Relaxed surfaces of ThNd6Se8 (Fm-3m)

Miller indices refer to the conventional cell with roughly a = 11.9 Å. A slab's termination, or an adsorbate's site, needn't be the most stable one. Unless it was free, the lattice is the bulk crystal's, which may come from another functional.

A (100) slab (12 Nd, 16 Se and 2 Th atoms), relaxed in RPBE with the first 15 atoms held:
30
Lattice="8.5042 0 0 0 8.5042 0 0 0 24.6566" pbc="T T F"
Se 0 0 10.833
Se 4.252 0 10.817
Nd 2.126 2.126 10.817
Nd 6.378 2.126 10.817
Se 0 4.252 10.817
Se 4.252 4.252 10.8
Nd 2.126 6.378 10.817
Nd 6.378 6.378 10.817
Nd 4.252 0 13.823
Se 2.114 2.114 13.823
Se 6.39 2.114 13.823
Nd 0 4.252 13.823
Th 4.252 4.252 13.823
Se 2.114 6.39 13.823
Se 6.39 6.39 13.823
Se 2.07 2.07 7.688
Se 6.434 2.07 7.688
Se 2.07 6.434 7.688
Se 6.434 6.434 7.688
Th 0 0 7.984
Nd 4.252 0 7.986
Nd 0 4.252 7.986
Nd 2.148 2.148 16.647
Nd 6.357 2.148 16.647
Nd 2.148 6.357 16.647
Nd 6.357 6.357 16.647
Se 4.252 0 16.98
Se 0 4.252 16.98
Se 4.252 4.252 17.068
Se 0 0 17.26

A (100) slab (12 Nd, 16 Se and 2 Th atoms), relaxed in RPBE with the first 15 atoms held:
30
Lattice="8.5042 0 0 0 8.5042 0 0 0 24.6566" pbc="T T F"
Se 2.07 2.07 6.438
Se 6.434 2.07 6.438
Se 2.07 6.434 6.438
Se 6.434 6.434 6.438
Th 0 0 6.734
Nd 4.252 0 6.736
Nd 0 4.252 6.736
Se 0 0 9.583
Se 4.252 0 9.567
Nd 2.126 2.126 9.567
Nd 6.378 2.126 9.567
Se 0 4.252 9.567
Se 4.252 4.252 9.55
Nd 2.126 6.378 9.567
Nd 6.378 6.378 9.567
Se 2.08 2.08 12.508
Se 6.424 2.08 12.508
Se 2.08 6.424 12.508
Se 6.424 6.424 12.508
Nd 4.252 0 12.559
Nd 0 4.252 12.559
Th 4.252 4.252 12.675
Nd 2.154 2.154 15.342
Nd 6.35 2.154 15.342
Nd 2.154 6.35 15.342
Nd 6.35 6.35 15.342
Se 4.252 0 15.702
Se 0 4.252 15.702
Se 0 0 15.947
Se 4.252 4.252 15.866

A (100) slab with H added as an adsorbate (1 H, 12 Nd, 16 Se and 2 Th atoms), relaxed in RPBE with the first 15 atoms held:
31
Lattice="8.5042 0 0 0 8.5042 0 0 0 24.6566" pbc="T T F"
Se 0 0 6.147
Se 4.252 4.252 6.338
Se 4.252 0 6.426
Se 0 4.252 6.426
Nd 2.148 2.148 6.76
Nd 6.357 2.148 6.76
Nd 2.148 6.357 6.76
Nd 6.357 6.357 6.76
Nd 4.252 0 9.583
Se 2.114 2.114 9.583
Se 6.39 2.114 9.583
Nd 0 4.252 9.583
Th 4.252 4.252 9.583
Se 2.114 6.39 9.583
Se 6.39 6.39 9.583
Nd 2.154 2.154 12.532
Nd 6.35 2.154 12.532
Nd 2.154 6.35 12.532
Nd 6.35 6.35 12.532
Se 4.252 0 12.569
Se 0 4.252 12.569
Se 0 0 12.689
Se 4.252 4.252 12.657
Nd 4.252 0 15.408
Nd 0 4.252 15.408
Se 2.092 2.092 15.605
Se 6.412 2.092 15.605
Se 2.092 6.412 15.605
Se 6.412 6.412 15.605
Th 0 0 15.795
H 0 0 17.909

A (100) slab with H added as an adsorbate (1 H, 12 Nd, 16 Se and 2 Th atoms), relaxed in RPBE with the first 15 atoms held:
31
Lattice="8.5042 0 0 0 8.5042 0 0 0 24.6566" pbc="T T F"
Se 0 0 6.147
Se 4.252 4.252 6.338
Se 4.252 0 6.426
Se 0 4.252 6.426
Nd 2.148 2.148 6.76
Nd 6.357 2.148 6.76
Nd 2.148 6.357 6.76
Nd 6.357 6.357 6.76
Nd 4.252 0 9.583
Se 2.114 2.114 9.583
Se 6.39 2.114 9.583
Nd 0 4.252 9.583
Th 4.252 4.252 9.583
Se 2.114 6.39 9.583
Se 6.39 6.39 9.583
Se 4.252 0.05 12.535
Nd 2.139 2.201 12.539
Nd 6.365 2.201 12.539
Nd 2.185 6.354 12.507
Nd 6.319 6.354 12.507
Se 0 0.001 12.728
Se 0 4.297 12.679
Se 4.252 4.255 12.656
Nd 4.252 0.15 15.36
Se 2.323 6.442 15.477
Se 6.181 6.442 15.477
Nd 0 4.541 15.631
Th 0 8.295 15.64
Se 1.956 2.049 15.692
Se 6.548 2.049 15.692
H 0 6.443 16.975

A (100) slab with H added as an adsorbate (1 H, 12 Nd, 16 Se and 2 Th atoms), relaxed in RPBE with the first 15 atoms held:
31
Lattice="8.5042 0 0 0 8.5042 0 0 0 24.6566" pbc="T T F"
Se 0 0 6.147
Se 4.252 4.252 6.338
Se 4.252 0 6.426
Se 0 4.252 6.426
Nd 2.148 2.148 6.76
Nd 6.357 2.148 6.76
Nd 2.148 6.357 6.76
Nd 6.357 6.357 6.76
Nd 4.252 0 9.583
Se 2.114 2.114 9.583
Se 6.39 2.114 9.583
Nd 0 4.252 9.583
Th 4.252 4.252 9.583
Se 2.114 6.39 9.583
Se 6.39 6.39 9.583
Se 0.097 0 12.506
Nd 6.348 2.058 12.529
Se 8.309 4.252 12.458
Nd 6.348 6.446 12.529
Se 4.138 0 12.581
Se 4.408 4.252 12.595
Nd 2.149 2.345 12.672
Nd 2.149 6.159 12.672
H 1.982 4.252 13.986
Nd 0.205 4.252 15.31
Th 0.071 0 15.366
Nd 4.328 0 15.423
Se 6.524 2.066 15.644
Se 6.524 6.438 15.644
Se 2.146 1.986 15.85
Se 2.146 6.518 15.85

A (100) slab (12 Nd, 16 Se and 2 Th atoms), relaxed in RPBE with the first 15 atoms held:
30
Lattice="8.5042 0 0 0 8.5042 0 0 0 24.6566" pbc="T T F"
Se 0 0 6.147
Se 4.252 4.252 6.338
Se 4.252 0 6.426
Se 0 4.252 6.426
Nd 2.148 2.148 6.76
Nd 6.357 2.148 6.76
Nd 2.148 6.357 6.76
Nd 6.357 6.357 6.76
Nd 4.252 0 9.583
Se 2.114 2.114 9.583
Se 6.39 2.114 9.583
Nd 0 4.252 9.583
Th 4.252 4.252 9.583
Se 2.114 6.39 9.583
Se 6.39 6.39 9.583
Se 0 0 12.442
Se 4.252 0 12.535
Nd 2.176 2.176 12.523
Nd 6.328 2.176 12.523
Se 0 4.252 12.535
Nd 2.176 6.328 12.523
Nd 6.328 6.328 12.523
Se 4.252 4.252 12.678
Th 0 0 15.29
Nd 4.252 0 15.362
Nd 0 4.252 15.362
Se 2.061 2.061 15.653
Se 6.443 2.061 15.653
Se 2.061 6.443 15.653
Se 6.443 6.443 15.653
